Relaxed structures: MgS/MgSe on MgS0.75Se0.0625Te0.1875(001)

Each layer is strained to the substrate's lattice, and an alloy is one quasirandom cell.

Bulk MgS, strained in its (001) plane (MgS), relaxed in r2SCAN+rVV10:
{"group": "Imm2", "cell": {"a": 4.113, "b": 4.113, "c": 5.405}, "sites": [["Mg", "2b", 0, 0.5, 0.1248], ["S", "2a", 0, 0, 0.8752]]}

A superlattice of the two layers (12 Mg, 6 S and 6 Se atoms), relaxed in r2SCAN:
24
Lattice="4.1125 0 0 0 4.1125 0 0 0 34.4618" pbc="T T T"
Mg 0 0 0.717
S 2.056 0 2.073
Mg 2.056 2.056 3.422
S 0 2.056 4.769
Mg 0 0 6.117
S 2.056 0 7.466
Mg 2.056 2.056 8.815
S 0 2.056 10.165
Mg 0 0 11.516
S 2.056 0 12.867
Mg 2.056 2.056 14.219
S 0 2.056 15.574
Mg 0 0 16.936
Se 2.056 0 18.453
Mg 2.056 2.056 19.975
Se 0 2.056 21.499
Mg 0 0 23.022
Se 2.056 0 24.544
Mg 2.056 2.056 26.066
Se 0 2.056 27.587
Mg 0 0 29.108
Se 2.056 0 30.628
Mg 2.056 2.056 32.147
Se 0 2.056 33.664
